Relaxed structures from a DFT study of interstitial H in amorphous In-Zn oxide (In:Zn = 5:1)

They can include metastable forms and reference structures, such as a clean host or a free molecule. Learned potentials proposed many of the starting structures, and made any amorphous part.

A periodic cell (HIn60O102Zn12, charge -1), relaxed in HSE06:
175
Lattice="13.2354 0 0 0 13.2354 0 0 0 13.2354" pbc="T T T"
O 10.982 3.015 0.003
In 0.597 9.723 0.044
O 3.244 4.299 0.236
Zn 0.553 6.345 0.192
In 6.808 6.222 0.388
O 0.791 11.793 0.449
In 7.627 13.124 0.632
O 8.283 1.891 0.697
In 12.908 3.07 0.73
O 4.773 6.946 0.721
O 11.609 10.342 0.742
O 9.09 8.751 0.939
O 6.563 4.168 1.125
In 4.215 9.008 1.086
O 5.603 12.886 1.111
O 0.127 1.052 1.212
O 10.902 6.205 1.232
In 11.124 8.318 1.314
In 12.099 12.403 1.445
Zn 4.75 3.596 1.464
O 3.488 2.078 1.55
O 3.896 10.97 1.706
O 6.309 9.44 1.796
Zn 2.261 4.958 1.903
O 1.093 9.546 2.086
In 1.914 11.455 2.22
O 0.921 3.638 2.327
O 7.824 12.049 2.437
O 10.521 0.001 2.454
In 7.716 2.991 2.465
O 6.966 6.724 2.462
In 1.296 7.491 2.679
In 8.074 8.508 2.672
In 4.471 0.753 2.796
In 1.62 1.677 2.776
O 11.416 3.541 2.82
O 4.007 4.82 2.865
In 5.902 11.228 2.885
In 4.957 6.607 2.998
O 3.503 8.084 3.036
In 10.432 5.453 3.052
O 12.295 7.981 3.083
O 2.577 13.104 3.104
O 13.174 11.835 3.237
O 5.873 2.348 3.423
O 8.621 4.553 3.461
In 10.767 1.72 3.571
O 8.671 1.721 3.832
O 9.44 7.284 3.798
In 9.388 12.107 3.854
O 13.024 1.675 4.003
In 12.665 9.901 4.018
O 10.556 10.393 3.986
O 3.057 2.144 4.333
In 12.973 3.826 4.31
O 7.812 9.67 4.328
O 5.445 12.83 4.288
Zn 4.316 3.561 4.37
O 0.935 5.662 4.365
In 7.855 6.053 4.649
O 1.157 8.543 4.636
O 5.001 10.104 4.55
In 6.994 0.973 4.822
O 11.399 5.351 4.918
In 3.142 9.096 4.92
O 5.884 6.725 4.967
In 12.865 13.047 4.994
In 12.697 7.015 5.136
O 10.814 0.213 5.168
In 9.646 9.023 5.319
O 8.126 12.572 5.496
In 6.344 8.746 5.586
O 3.789 4.788 5.758
O 13.07 11.051 5.841
O 11.643 8.615 5.854
Zn 2.243 1.915 6.03
Zn 4.997 11.45 6.053
O 1.2 0.32 6.239
O 11.192 2.912 6.242
O 0.831 3.42 6.213
O 8.224 7.717 6.163
Zn 10.153 4.528 6.321
In 1.821 5.283 6.275
O 6.439 2.225 6.395
O 8.142 4.915 6.424
O 4.1 8.08 6.48
O 3.1 10.586 6.482
In 10.219 1.169 6.949
In 4.769 6.133 6.949
O 0.196 6.411 7.008
O 6.589 10.136 7.036
In 1.512 11.746 7.071
O 9.852 10.29 7.275
In 11.994 9.99 7.381
In 8.021 11.627 7.373
O 5.47 12.474 7.644
In 5.248 1.226 7.729
O 3.352 2.004 7.693
In 12.753 2.79 7.776
O 12.056 0.819 7.945
In 7.219 3.584 7.861
O 10.269 5.702 7.941
In 8.342 6.629 7.889
Zn 3.606 9.233 7.973
O 2.839 5.739 8.094
O 8.992 0.045 8.152
O 9.183 2.823 8.247
O 6.183 7.138 8.185
O 5.291 4.49 8.457
In 12.098 6.367 8.545
O 0.032 11.189 8.523
Zn 6.684 9.209 8.823
O 2.664 12.333 8.78
O 11.556 8.508 8.919
In 3.317 3.745 8.986
O 1.162 2.762 9.14
O 6.571 1.886 9.246
O 12.093 4.146 9.325
O 4.922 9.821 9.316
O 7.883 5.15 9.371
O 8.395 8.074 9.434
O 2.307 8.923 9.444
In 9.723 9.733 9.409
O 7.866 10.823 9.434
Zn 4.554 11.763 9.415
In 2.127 0.951 9.493
In 9.913 4.275 9.671
In 11.857 12.977 9.715
In 8.643 1.351 9.756
In 2.168 6.826 9.832
In 5.962 5.959 9.923
In 1.395 10.928 10.123
O 0.112 6.627 10.155
O 10.723 11.359 10.284
O 10.686 1.278 10.433
O 3.652 2.063 10.389
O 2.485 4.788 10.619
O 4.247 7.119 10.62
O 0.579 13.084 10.58
Zn 5.529 1.297 10.841
In 0.49 4.029 10.834
O 10.556 5.973 10.912
Zn 7.438 11.971 10.909
O 5.55 12.585 10.94
In 12.21 8.22 10.985
In 3.948 9.216 11.092
O 8.863 3.084 11.158
O 3.159 11.159 11.159
In 8.913 7.19 11.338
O 0.026 9.972 11.317
O 10.214 8.915 11.466
O 8.133 0.44 11.638
O 5.867 5.145 11.815
O 1.054 2.472 12.238
O 1.99 6.84 12.173
O 7.136 7.779 12.172
In 3.853 5.831 12.3
In 10.437 10.976 12.332
In 9.994 1.422 12.412
In 7.24 3.45 12.427
O 5.511 2.302 12.451
H 2.249 7.782 12.528
In 0.92 0.339 12.594
O 2.977 0.321 12.601
In 3.334 2.369 12.575
O 5.282 10.031 12.57
O 12.882 4.815 12.657
O 8.556 5.429 12.736
O 8.29 11.289 12.669
In 10.647 5.004 12.813
In 4.363 12.02 12.759
O 11.134 12.913 12.85
O 2.656 9.032 12.903
O 12.651 7.907 13.073
In 7.278 9.578 13.15

A periodic cell (In60O102Zn12), relaxed in r2SCAN:
174
Lattice="13.2354 0 0 0 13.2354 0 0 0 13.2354" pbc="T T T"
O 3.286 4.312 0.253
Zn 0.604 6.416 0.279
In 6.834 6.202 0.388
O 0.722 11.828 0.429
In 7.579 13.142 0.565
O 8.32 1.903 0.67
O 4.795 6.933 0.736
O 11.579 10.368 0.747
In 12.923 3.123 0.801
O 9.061 8.721 0.873
O 6.588 4.16 1.134
In 4.249 8.976 1.078
O 5.584 12.801 1.092
O 0.163 1.088 1.247
O 10.896 6.254 1.227
In 11.121 8.357 1.314
O 3.634 10.903 1.344
In 12.089 12.446 1.44
O 3.519 2.01 1.527
Zn 4.788 3.538 1.489
O 6.309 9.479 1.782
Zn 2.295 4.983 1.876
O 1.087 9.509 1.983
In 1.84 11.446 2.211
O 10.584 0.148 2.446
O 1.008 3.652 2.376
O 7.947 12.148 2.406
In 7.78 2.983 2.46
O 6.973 6.699 2.484
In 8.086 8.482 2.634
In 4.542 0.625 2.724
In 1.293 7.495 2.682
In 1.685 1.66 2.795
O 11.512 3.602 2.766
O 4.022 4.774 2.871
In 4.946 6.577 3.014
O 3.498 8.084 3.022
In 10.496 5.506 3.06
O 12.29 7.979 3.093
In 6.286 11.129 3.145
O 2.625 13.046 3.121
O 13.157 11.839 3.252
O 5.904 2.296 3.374
O 8.699 4.553 3.458
In 10.842 1.821 3.649
O 9.457 7.333 3.799
O 8.731 1.751 3.889
In 9.492 12.242 3.851
O 13.08 1.699 4.037
In 12.626 9.92 4.048
O 10.52 10.423 3.951
In 13.057 3.868 4.303
O 7.707 9.713 4.26
O 5.498 12.784 4.314
O 3.101 2.109 4.36
Zn 4.36 3.517 4.374
O 0.985 5.741 4.357
O 4.981 10.094 4.535
In 7.869 6.052 4.619
O 1.142 8.607 4.617
In 7.01 1.006 4.833
O 11.448 5.372 4.934
In 3.12 9.134 4.903
O 5.879 6.689 4.979
In 12.915 13.072 5.034
O 10.849 0.211 5.183
In 12.712 7.057 5.164
In 9.616 9.094 5.317
O 8.114 12.553 5.449
In 6.285 8.713 5.617
O 3.822 4.749 5.758
O 11.636 8.672 5.834
O 13.105 11.076 5.874
Zn 4.985 11.501 5.998
Zn 2.29 1.945 6.055
O 8.206 7.766 6.129
O 11.216 2.921 6.158
O 0.874 3.459 6.22
O 1.234 0.367 6.311
Zn 10.175 4.531 6.303
In 1.868 5.325 6.263
O 6.429 2.303 6.37
O 8.168 4.948 6.415
O 4.089 8.079 6.459
O 3.131 10.642 6.484
In 10.218 1.212 6.939
In 4.807 6.114 6.941
O 0.267 6.487 7.033
O 6.549 10.155 7.017
In 1.543 11.786 7.139
O 9.832 10.314 7.254
In 11.996 10.017 7.399
In 7.981 11.66 7.354
O 5.55 12.537 7.568
In 5.256 1.3 7.728
O 3.337 2 7.741
In 12.81 2.797 7.776
O 12.067 0.851 7.913
In 7.244 3.621 7.865
O 10.3 5.714 7.911
In 8.382 6.664 7.86
Zn 3.606 9.264 7.927
O 8.986 0.062 8.123
O 2.874 5.74 8.095
O 9.209 2.846 8.22
O 6.2 7.182 8.165
O 5.323 4.517 8.468
In 12.131 6.371 8.549
O 0.003 11.263 8.553
Zn 6.674 9.21 8.8
O 11.557 8.505 8.908
O 2.733 12.29 8.914
In 3.322 3.792 9.026
O 1.211 2.813 9.193
Zn 4.694 11.815 9.241
O 6.582 1.901 9.262
O 12.11 4.166 9.312
O 4.905 9.877 9.277
O 7.931 5.195 9.378
O 8.387 8.098 9.415
O 2.299 8.964 9.388
In 9.701 9.76 9.396
O 7.813 10.84 9.411
In 2.198 0.969 9.612
In 8.648 1.353 9.741
In 9.945 4.287 9.669
In 11.862 12.986 9.681
In 2.179 6.879 9.758
In 6.011 6.004 9.934
O 0.157 6.604 10.196
In 1.351 10.946 10.162
O 10.66 11.408 10.252
O 10.687 1.294 10.413
O 3.73 2.173 10.403
O 4.254 7.126 10.581
O 0.57 13.116 10.57
O 2.486 4.919 10.702
Zn 5.554 1.266 10.868
In 0.49 4.088 10.868
O 10.622 6.043 10.893
Zn 7.401 11.977 10.891
O 5.464 12.535 10.909
In 12.15 8.164 10.998
In 3.95 9.2 11.021
O 8.88 3.091 11.139
In 8.906 7.191 11.323
O 13.136 9.982 11.282
O 10.174 8.942 11.457
O 8.06 0.457 11.615
O 2.839 10.883 11.569
O 5.876 5.121 11.809
O 7.088 7.744 12.117
O 1.064 2.527 12.262
In 3.88 5.843 12.288
O 2.114 7.136 12.33
In 10.431 10.994 12.307
O 2.948 0.344 12.352
In 10.007 1.45 12.409
In 7.251 3.431 12.419
O 5.547 2.233 12.509
O 5.241 9.936 12.527
In 0.881 0.39 12.592
In 3.351 2.383 12.58
O 8.261 11.296 12.632
O 12.949 4.901 12.716
O 8.587 5.434 12.709
O 2.518 8.498 12.743
In 10.695 5.052 12.806
In 4.258 11.974 12.768
O 11.144 12.938 12.822
O 12.65 7.905 13.074
In 7.26 9.566 13.095
O 11.043 3.053 13.174
In 0.563 9.756 13.21
